Relaxed structures: P63mc BeO(11-20) on R-3m RbNdSe2(10-14)

2 cells of BeO(11-20) on 1 of RbNdSe2(10-14), with [0001] along [1-210]; the film is strained by +0.7% and −0.5% in the plane and +0.0% along its normal. The learned potential PET-MAD placed the film on the substrate, for up to three pairs of terminations. DFT then relaxed up to 6 Å on each side of the interface, with the rest of the substrate held and the rest of the film rigid, and the same atoms of each slab alone.

The interface (48 Be, 6 Nd, 48 O, 6 Rb and 12 Se atoms), relaxed in r2SCAN+rVV10:
120
Lattice="4.3439 0 0 0 9.3783 0 0 0 48" pbc="T T F"
Se 0.003 1.818 7.212
Rb 2.178 8.514 7.253
Nd 2.172 3.738 7.59
Se 0 5.84 7.596
Se 2.171 3.883 10.505
Rb 0.002 1.235 10.612
Nd 4.343 5.985 10.597
Se 2.169 8.018 10.793
Se 0 6 13.654
Rb 2.172 3.342 13.852
Nd 2.172 8.031 13.852
Se 0 0.685 14.05
Se 2.172 8.011 16.833
Nd 0 0.665 17.031
Rb 0 5.354 17.031
Se 2.172 2.697 17.229
Se 0.013 0.651 20.004
Nd 2.188 2.671 20.225
Rb 2.189 7.379 20.245
Se 0.019 4.731 20.433
Se 2.197 2.648 23.172
Rb 0.038 0.034 23.315
Nd 0.012 4.729 23.343
Se 2.264 6.667 23.642
Be 2.103 5.755 25.95
O 0.531 5.725 26.03
O 0.55 1.116 26.074
O 2.743 4.291 26.057
O 2.736 9.036 26.058
Be 2.069 1.037 26.198
Be 4.221 9.142 26.313
Be 4.205 4.417 26.385
Be 4.336 1.934 27.34
Be 2.169 3.492 27.318
O 2.688 6.617 27.287
Be 4.329 6.611 27.277
O 0.526 8.158 27.347
Be 2.172 8.157 27.286
O 2.695 1.94 27.359
O 0.531 3.464 27.407
O 0.519 1.128 28.718
Be 2.166 1.135 28.721
O 2.697 4.273 28.713
O 0.516 5.83 28.692
Be 2.165 5.837 28.667
O 2.695 8.95 28.705
Be 4.337 8.944 28.737
Be 4.338 4.272 28.76
Be 2.17 3.487 30.047
O 2.693 6.609 30.035
Be 4.337 6.605 30.037
Be 2.17 8.165 30.041
O 2.695 1.924 30.052
Be 4.338 1.916 30.052
O 0.525 3.477 30.065
O 0.524 8.164 30.054
O 0.522 1.136 31.392
Be 2.167 1.136 31.392
O 2.695 4.265 31.392
Be 4.34 4.265 31.392
O 0.522 5.825 31.392
Be 2.167 5.825 31.392
O 2.695 8.954 31.392
Be 4.34 8.954 31.392
O 2.695 1.92 32.737
Be 4.34 1.92 32.737
O 0.522 3.48 32.737
Be 2.167 3.48 32.737
O 2.695 6.609 32.737
Be 4.34 6.609 32.737
O 0.522 8.17 32.737
Be 2.167 8.17 32.737
O 0.522 1.136 34.081
Be 2.167 1.136 34.082
O 2.695 4.265 34.081
Be 4.34 4.265 34.081
O 0.522 5.825 34.081
Be 2.167 5.825 34.082
O 2.695 8.954 34.081
Be 4.34 8.954 34.081
O 2.695 1.92 35.426
Be 4.34 1.92 35.426
O 0.522 3.48 35.426
Be 2.167 3.48 35.426
O 2.695 6.609 35.426
Be 4.34 6.609 35.426
O 0.522 8.17 35.426
Be 2.167 8.17 35.426
O 0.522 1.136 36.771
Be 2.167 1.136 36.771
O 2.695 4.265 36.771
Be 4.34 4.265 36.771
O 0.522 5.825 36.771
Be 2.167 5.825 36.771
O 2.695 8.954 36.771
Be 4.34 8.954 36.771
O 2.694 1.917 38.107
Be 4.335 1.924 38.091
O 0.522 3.483 38.106
Be 2.163 3.477 38.091
O 2.694 6.606 38.107
Be 4.335 6.613 38.091
O 0.522 8.172 38.106
Be 2.163 8.166 38.091
O 0.526 1.137 39.464
Be 2.169 1.12 39.497
O 2.699 4.263 39.465
Be 4.341 4.28 39.496
O 0.526 5.826 39.464
Be 2.169 5.81 39.497
O 2.699 8.953 39.465
Be 4.341 8.97 39.496
Be 4.232 2.09 40.575
Be 2.061 3.312 40.576
Be 4.232 6.779 40.575
Be 2.061 8.001 40.576
O 2.732 1.944 40.757
O 0.56 3.457 40.757
O 2.732 6.633 40.757
O 0.56 8.146 40.757

The slab of R-3m RbNdSe2(10-14) alone (6 Nd, 6 Rb and 12 Se atoms), relaxed in r2SCAN+rVV10:
24
Lattice="4.3439 0 0 0 9.3783 0 0 0 30.24" pbc="T T F"
Se 0.003 1.818 6.894
Rb 2.178 8.514 6.935
Nd 2.172 3.738 7.272
Se 0 5.84 7.278
Se 2.171 3.883 10.186
Rb 0.002 1.235 10.294
Nd 4.343 5.985 10.279
Se 2.169 8.018 10.474
Se 0 6 13.336
Rb 2.172 3.342 13.534
Nd 2.172 8.031 13.534
Se 0 0.685 13.732
Se 2.172 8.011 16.515
Nd 0 0.665 16.713
Rb 0 5.354 16.713
Se 2.172 2.697 16.91
Se 0 0.67 19.721
Nd 2.172 2.667 19.909
Rb 2.172 7.432 19.9
Se 0 4.744 19.994
Nd 0.001 4.876 22.834
Se 2.172 2.808 22.874
Rb 0 0.114 23.268
Se 2.172 6.764 23.252

The strained slab of P63mc BeO(11-20) alone (48 Be and 48 O atoms), relaxed in r2SCAN+rVV10:
96
Lattice="4.3439 0 0 0 9.3783 0 0 0 28" pbc="T T F"
O 0.57 1.117 6.644
O 2.742 4.298 6.644
O 0.57 5.806 6.644
O 2.742 8.987 6.644
Be 2.071 0.976 6.819
Be 4.242 4.439 6.819
Be 2.071 5.665 6.818
Be 4.242 9.129 6.819
Be 0.011 1.942 7.899
O 2.709 1.926 7.935
O 0.537 3.49 7.935
Be 2.183 3.473 7.899
Be 0.011 6.631 7.899
O 2.709 6.614 7.935
O 0.537 8.179 7.935
Be 2.183 8.162 7.899
O 0.534 1.146 9.298
Be 2.179 1.141 9.313
Be 0.007 4.273 9.313
O 2.706 4.268 9.298
O 0.534 5.836 9.298
Be 2.179 5.831 9.312
Be 0.006 8.962 9.313
O 2.706 8.957 9.299
Be 0.008 1.926 10.635
O 2.708 1.929 10.64
O 0.536 3.486 10.64
Be 2.18 3.488 10.635
Be 0.008 6.616 10.636
O 2.708 6.618 10.639
O 0.536 8.175 10.639
Be 2.18 8.177 10.636
O 0.535 1.143 11.98
Be 2.18 1.143 11.98
Be 0.008 4.272 11.98
O 2.708 4.272 11.98
O 0.535 5.832 11.98
Be 2.18 5.832 11.98
Be 0.008 8.961 11.98
O 2.708 8.961 11.98
Be 0.008 1.927 13.325
O 2.708 1.927 13.325
O 0.535 3.487 13.325
Be 2.18 3.487 13.325
Be 0.008 6.616 13.325
O 2.708 6.616 13.325
O 0.535 8.176 13.325
Be 2.18 8.176 13.325
O 0.535 1.143 14.67
Be 2.18 1.143 14.67
Be 0.008 4.272 14.67
O 2.708 4.272 14.67
O 0.535 5.832 14.67
Be 2.18 5.832 14.67
Be 0.008 8.961 14.67
O 2.708 8.961 14.67
Be 0.008 1.927 16.015
O 2.708 1.927 16.015
O 0.535 3.487 16.015
Be 2.18 3.487 16.015
Be 0.008 6.616 16.015
O 2.708 6.616 16.015
O 0.535 8.176 16.015
Be 2.18 8.176 16.015
O 0.535 1.143 17.359
Be 2.18 1.143 17.359
Be 0.008 4.272 17.359
O 2.708 4.272 17.359
O 0.535 5.832 17.359
Be 2.18 5.832 17.359
Be 0.008 8.961 17.359
O 2.708 8.961 17.359
Be 0.004 1.931 18.679
O 2.707 1.923 18.695
O 0.534 3.49 18.695
Be 2.176 3.483 18.679
Be 0.004 6.62 18.679
O 2.707 6.612 18.695
O 0.534 8.179 18.695
Be 2.176 8.172 18.679
O 0.539 1.143 20.053
Be 2.182 1.127 20.085
Be 0.01 4.287 20.084
O 2.711 4.27 20.053
O 0.539 5.833 20.053
Be 2.182 5.816 20.085
Be 0.01 8.976 20.084
O 2.711 8.959 20.053
Be 4.244 2.097 21.163
Be 2.073 3.319 21.165
Be 4.244 6.786 21.163
Be 2.073 8.008 21.165
O 2.744 1.951 21.346
O 0.572 3.464 21.345
O 2.744 6.64 21.346
O 0.572 8.153 21.345
